Relaxed structures: Cu2Sb with Zn on 5 of 16 Cu sites and In on 2 of 8 Sb sites

The cell and atoms relaxed within their starting symmetry. The learned potential PET-MAD chose the sites of any additives.

The crystal (Cu11In2Sb6Zn5), relaxed in r2SCAN:
{"group": "Cm", "cell": {"a": 14.599, "b": 8.203, "c": 8.222, "beta": 124.18}, "sites": [["Cu", "2a", 0.1225, 0.5, 0.867], ["Cu", "2a", 0.2429, 0, 0.2546], ["Cu", "2a", 0.2486, 0.5, 0.2424], ["Cu", "2a", 0.2538, 0, 0.7575], ["Cu", "2a", 0.2552, 0.5, 0.7512], ["Cu", "4b", 0.248, 0.2463, 0.4998], ["Cu", "4b", 0.2522, 0.2511, 0.9972], ["Cu", "4b", 0.3771, 0.2479, 0.3773], ["In", "4b", 0.0953, 0.2593, 0.6025], ["Sb", "2a", 0.3963, 0.5, 0.1525], ["Sb", "2a", 0.3972, 0, 0.167], ["Sb", "2a", 0.3973, 0.5, 0.6281], ["Sb", "2a", 0.4016, 0, 0.6401], ["Sb", "4b", 0.1068, 0.2547, 0.0999], ["Zn", "2a", 0.1192, 0, 0.3875], ["Zn", "2a", 0.1236, 0.5, 0.3778], ["Zn", "2a", 0.1238, 0, 0.868], ["Zn", "4b", 0.3796, 0.2491, 0.8764]]}
